Relaxed structures: Fm-3m Co(110) on I41/a CaMoO4(112)

6 cells of Co(110) on 1 of CaMoO4(112), with [001] along [11-1]; the film is strained by −0.8% and −3.7% in the plane and +2.5% along its normal. The learned potential PET-MAD placed the film on the substrate, for up to three pairs of terminations. DFT then relaxed up to 6 Å on each side of the interface, with the rest of the substrate held and the rest of the film rigid, and the same atoms of each slab alone.

The interface (Ca12Co60Mo12O48), relaxed in r2SCAN+rVV10:
132
Lattice="6.7466 0 0 0 7.3669 0 0 0 44.8" pbc="T T F"
O 0.285 5.673 6.875
O 3.98 5.946 7.754
O 1.812 0.419 7.965
O 4.414 1.514 8.161
Mo 3.428 0.049 8.54
Mo 0.093 5.457 8.54
Ca 6.725 1.691 8.732
Ca 3.581 3.761 8.693
O 5.882 3.93 8.719
O 1.693 5.052 9.244
O 6.147 6.93 9.342
O 2.087 2.25 9.92
O 3.428 7.096 10.312
O 6.048 2.196 10.892
O 3.881 4.05 10.986
O 6.459 5.115 11.419
Ca 2.083 5.545 11.636
Mo 2.087 1.847 11.655
Mo 5.467 3.674 11.692
Ca 5.431 7.329 11.653
O 1.089 0.394 11.884
O 3.683 1.529 12.367
O 1.447 3.289 12.473
O 4.102 5.852 13.017
O 5.434 3.356 13.43
O 1.346 5.91 13.964
O 5.854 0.327 14.074
O 1.703 1.457 14.512
Mo 0.714 0 14.767
Ca 4.087 1.842 14.767
Ca 0.714 3.683 14.767
Mo 4.087 5.525 14.767
O 3.097 4.068 15.021
O 5.693 5.198 15.459
O 3.455 6.983 15.569
O 6.113 2.169 16.103
O 0.698 7.04 16.516
O 3.357 2.226 17.05
O 1.118 4.011 17.16
O 3.714 5.141 17.598
Ca 2.724 0 17.853
Mo 6.098 1.842 17.853
Mo 2.724 3.683 17.853
Ca 6.098 5.525 17.853
O 5.108 0.384 18.107
O 0.958 1.515 18.545
O 5.465 3.299 18.655
O 1.377 5.852 19.189
O 2.709 3.356 19.602
O 5.408 5.921 20.141
O 3.17 0.406 20.262
O 5.719 1.5 20.699
Mo 4.768 0.023 20.938
Ca 4.679 3.668 20.89
Mo 1.325 5.578 20.937
Ca 1.415 1.885 21.002
O 0.388 4.068 21.27
O 2.963 5.287 21.522
O 0.735 7.09 21.65
O 3.254 2.241 22.606
O 4.749 7.077 22.681
O 5.1 4.252 23.045
O 0.531 2.203 23.207
O 1.011 5.341 23.549
Mo 6.737 3.855 23.639
Ca 0.049 0.092 23.924
Ca 3.328 5.526 23.857
Mo 3.295 1.84 24.379
O 2.363 0.232 24.465
O 5.015 1.374 24.902
O 2.49 3.533 24.907
O 6.233 3.818 25.352
Co 2.181 0.082 26.441
Co 5.33 0.083 26.569
Co 5.4 2.521 26.565
Co 2.179 2.584 26.572
Co 2.14 4.991 26.613
Co 5.471 5.099 26.6
Co 0.443 1.322 27.706
Co 0.434 6.267 27.68
Co 0.388 3.76 27.829
Co 3.733 6.229 27.774
Co 3.712 1.327 27.853
Co 3.806 3.775 27.868
Co 5.47 0.1 29.031
Co 5.471 2.535 29.046
Co 2.067 0.098 29.07
Co 2.06 2.563 29.075
Co 2.056 5.013 29.055
Co 5.478 5.028 29.051
Co 0.386 1.326 30.313
Co 3.77 1.326 30.321
Co 0.382 3.791 30.324
Co 3.776 3.788 30.317
Co 0.387 6.243 30.314
Co 3.769 6.244 30.312
Co 2.075 0.106 31.577
Co 5.451 0.105 31.577
Co 2.074 2.56 31.577
Co 5.453 2.558 31.58
Co 2.08 5.018 31.58
Co 5.448 5.017 31.585
Co 0.391 1.334 32.841
Co 3.764 1.334 32.841
Co 0.391 3.789 32.841
Co 3.764 3.789 32.841
Co 0.391 6.245 32.841
Co 3.764 6.245 32.841
Co 2.077 0.106 34.11
Co 5.451 0.106 34.11
Co 2.077 2.561 34.11
Co 5.451 2.561 34.11
Co 2.077 5.017 34.11
Co 5.451 5.017 34.11
Co 0.391 1.334 35.379
Co 3.764 1.334 35.379
Co 0.391 3.789 35.379
Co 3.764 3.789 35.379
Co 0.391 6.245 35.379
Co 3.764 6.245 35.379
Co 2.077 0.106 36.648
Co 5.451 0.106 36.648
Co 2.077 2.561 36.648
Co 5.451 2.561 36.648
Co 2.077 5.017 36.648
Co 5.451 5.017 36.648
Co 0.391 1.334 37.917
Co 3.764 1.334 37.917
Co 0.391 3.789 37.917
Co 3.764 3.789 37.917
Co 0.391 6.245 37.917
Co 3.764 6.245 37.917

The strained slab of Fm-3m Co(110) alone (Co60), relaxed in r2SCAN+rVV10:
60
Lattice="6.7466 0 0 0 7.3669 0 0 0 25.6" pbc="T T F"
Co 2.061 0.041 7.207
Co 5.434 0.041 7.207
Co 2.061 2.497 7.207
Co 5.434 2.497 7.207
Co 2.061 4.952 7.207
Co 5.434 4.952 7.207
Co 0.374 1.368 8.333
Co 3.747 1.368 8.333
Co 0.374 3.824 8.333
Co 3.747 3.824 8.333
Co 0.374 6.279 8.333
Co 3.747 6.279 8.333
Co 2.061 0.119 9.631
Co 5.434 0.119 9.631
Co 2.061 2.574 9.631
Co 5.434 2.574 9.631
Co 2.061 5.03 9.631
Co 5.434 5.03 9.631
Co 0.374 1.353 10.893
Co 3.747 1.353 10.893
Co 0.374 3.809 10.893
Co 3.747 3.809 10.893
Co 0.374 6.264 10.893
Co 3.747 6.264 10.893
Co 2.061 0.119 12.173
Co 5.434 0.119 12.173
Co 2.061 2.575 12.173
Co 5.434 2.575 12.173
Co 2.061 5.031 12.173
Co 5.434 5.031 12.173
Co 0.374 1.343 13.434
Co 3.747 1.343 13.434
Co 0.374 3.798 13.434
Co 3.747 3.798 13.434
Co 0.374 6.254 13.434
Co 3.747 6.254 13.434
Co 2.061 0.115 14.704
Co 5.434 0.115 14.704
Co 2.061 2.57 14.704
Co 5.434 2.57 14.704
Co 2.061 5.026 14.704
Co 5.434 5.026 14.704
Co 0.374 1.343 15.973
Co 3.747 1.343 15.973
Co 0.374 3.798 15.973
Co 3.747 3.798 15.973
Co 0.374 6.254 15.973
Co 3.747 6.254 15.973
Co 2.061 0.115 17.242
Co 5.434 0.115 17.242
Co 2.061 2.57 17.242
Co 5.434 2.57 17.242
Co 2.061 5.026 17.242
Co 5.434 5.026 17.242
Co 0.374 1.343 18.511
Co 3.747 1.343 18.511
Co 0.374 3.798 18.511
Co 3.747 3.798 18.511
Co 0.374 6.254 18.511
Co 3.747 6.254 18.511
